Relaxed crystal structures

NiSi4 (P-3m1), relaxed in r2SCAN:
{"group": "P-3m1", "cell": {"a": 3.872, "c": 6.592}, "sites": [["Ni", "1a", 0, 0, 0], ["Si", "2d", "1/3", "2/3", 0.0836], ["Si", "2d", "1/3", "2/3", 0.4419]]}

Ni3Si7 (Im-3m), relaxed in r2SCAN:
{"group": "Im-3m", "cell": {"a": 8.045}, "sites": [["Ni", "12e", 0.3351, 0, 0], ["Si", "12d", 0.25, 0, 0.5], ["Si", "16f", 0.1664, 0.1664, 0.1664]]}

Co3Si7 (Im-3m), no spin, relaxed in r2SCAN:
{"group": "Im-3m", "cell": {"a": 7.91}, "sites": [["Co", "12e", 0.3427, 0, 0], ["Si", "12d", 0.25, 0, 0.5], ["Si", "16f", 0.1656, 0.1656, 0.1656]]}

Ni3Si8 (Pm-3m), relaxed in PBEsol:
{"group": "Pm-3m", "cell": {"a": 5.313}, "sites": [["Ni", "3c", 0, 0.5, 0.5], ["Si", "8g", 0.2399, 0.2399, 0.2399]]}

NiSi3 (R3m), relaxed in PBEsol:
{"group": "R3m", "cell": {"a": 3.771, "c": 28.818}, "sites": [["Ni", "3a", 0, 0, 0.6901], ["Ni", "3a", 0, 0, 0.4632], ["Si", "3a", 0, 0, -0.0067], ["Si", "3a", 0, 0, 0.3788], ["Si", "3a", 0, 0, 0.7682], ["Si", "3a", 0, 0, 0.1553], ["Si", "3a", 0, 0, 0.5459], ["Si", "3a", 0, 0, 0.9119]]}

NiSi4 (P3m1), relaxed in r2SCAN:
{"group": "P3m1", "cell": {"a": 3.788, "c": 12.815}, "sites": [["Ni", "1c", "2/3", "1/3", 0.0668], ["Ni", "1b", "1/3", "2/3", 0.3071], ["Si", "1a", 0, 0, -0.0035], ["Si", "1b", "1/3", "2/3", 0.1119], ["Si", "1c", "2/3", "1/3", 0.2412], ["Si", "1a", 0, 0, 0.3579], ["Si", "1b", "1/3", "2/3", 0.4938], ["Si", "1c", "2/3", "1/3", 0.566], ["Si", "1c", "2/3", "1/3", 0.7494], ["Si", "1a", 0, 0, 0.8122]]}

NiSi4 (R-3m), no spin, relaxed in r2SCAN:
{"group": "R-3m", "cell": {"a": 3.836, "c": 39.17}, "sites": [["Ni", "6c", 0, 0, 0.3686], ["Si", "6c", 0, 0, 0.6904], ["Si", "6c", 0, 0, 0.0563], ["Si", "6c", 0, 0, 0.1164], ["Si", "6c", 0, 0, 0.4699]]}

NiSi6 (P-3m1), relaxed in r2SCAN:
{"group": "P-3m1", "cell": {"a": 3.828, "c": 18.332}, "sites": [["Ni", "2d", "1/3", "2/3", 0.0842], ["Si", "2d", "1/3", "2/3", 0.9581], ["Si", "2c", 0, 0, 0.1254], ["Si", "2d", "1/3", "2/3", 0.2155], ["Si", "2d", "1/3", "2/3", 0.7358], ["Si", "2d", "1/3", "2/3", 0.6075], ["Si", "2c", 0, 0, 0.4357]]}

NiSi8 (R3m), relaxed in r2SCAN:
{"group": "R3m", "cell": {"a": 3.822, "c": 38.499}, "sites": [["Ni", "3a", 0, 0, 0.6878], ["Si", "3a", 0, 0, -0.0047], ["Si", "3a", 0, 0, 0.3598], ["Si", "3a", 0, 0, 0.7483], ["Si", "3a", 0, 0, 0.1041], ["Si", "3a", 0, 0, 0.1651], ["Si", "3a", 0, 0, 0.5191], ["Si", "3a", 0, 0, 0.5803], ["Si", "3a", 0, 0, 0.9343]]}

NiSi4 (P3m1), no spin, relaxed in r2SCAN:
{"group": "P3m1", "cell": {"a": 3.8, "c": 6.55}, "sites": [["Ni", "1c", "2/3", "1/3", 0.1514], ["Si", "1a", 0, 0, -0.003], ["Si", "1b", "1/3", "2/3", 0.1845], ["Si", "1c", "2/3", "1/3", 0.5056], ["Si", "1a", 0, 0, 0.6401]]}

NiSi4 (R-3m), relaxed in r2SCAN:
{"group": "R-3m", "cell": {"a": 3.836, "c": 39.178}, "sites": [["Ni", "6c", 0, 0, 0.3686], ["Si", "6c", 0, 0, 0.6904], ["Si", "6c", 0, 0, 0.0563], ["Si", "6c", 0, 0, 0.1164], ["Si", "6c", 0, 0, 0.4699]]}

NiSi4 (R-3m), relaxed in r2SCAN:
{"group": "R-3m", "cell": {"a": 3.802, "c": 58.662}, "sites": [["Ni", "3a", 0, 0, 0], ["Ni", "6c", 0, 0, 0.7175], ["Si", "6c", 0, 0, 0.6792], ["Si", "6c", 0, 0, 0.0413], ["Si", "6c", 0, 0, 0.3991], ["Si", "6c", 0, 0, 0.4393], ["Si", "6c", 0, 0, 0.7863], ["Si", "6c", 0, 0, 0.8265]]}

NiSi4 (R3m), relaxed in PBEsol:
{"group": "R3m", "cell": {"a": 3.789, "c": 38.449}, "sites": [["Ni", "3a", 0, 0, 0.6897], ["Ni", "3a", 0, 0, 0.4375], ["Si", "3a", 0, 0, -0.0001], ["Si", "3a", 0, 0, 0.372], ["Si", "3a", 0, 0, 0.7479], ["Si", "3a", 0, 0, 0.1197], ["Si", "3a", 0, 0, 0.4992], ["Si", "3a", 0, 0, 0.19], ["Si", "3a", 0, 0, 0.2517], ["Si", "3a", 0, 0, 0.9389]]}

NiSi4 (R-3m), no spin, relaxed in r2SCAN:
{"group": "R-3m", "cell": {"a": 3.812, "c": 55.153}, "sites": [["Ni", "3a", 0, 0, 0], ["Ni", "6c", 0, 0, 0.3898], ["Si", "6c", 0, 0, 0.3478], ["Si", "6c", 0, 0, 0.0423], ["Si", "6c", 0, 0, 0.7369], ["Si", "6c", 0, 0, 0.4336], ["Si", "6c", 0, 0, 0.1168], ["Si", "6c", 0, 0, 0.1594]]}

NiSi4 (R-3m), relaxed in r2SCAN:
{"group": "R-3m", "cell": {"a": 3.812, "c": 55.152}, "sites": [["Ni", "3a", 0, 0, 0], ["Ni", "6c", 0, 0, 0.3898], ["Si", "6c", 0, 0, 0.3478], ["Si", "6c", 0, 0, 0.0423], ["Si", "6c", 0, 0, 0.7369], ["Si", "6c", 0, 0, 0.4336], ["Si", "6c", 0, 0, 0.1168], ["Si", "6c", 0, 0, 0.1594]]}
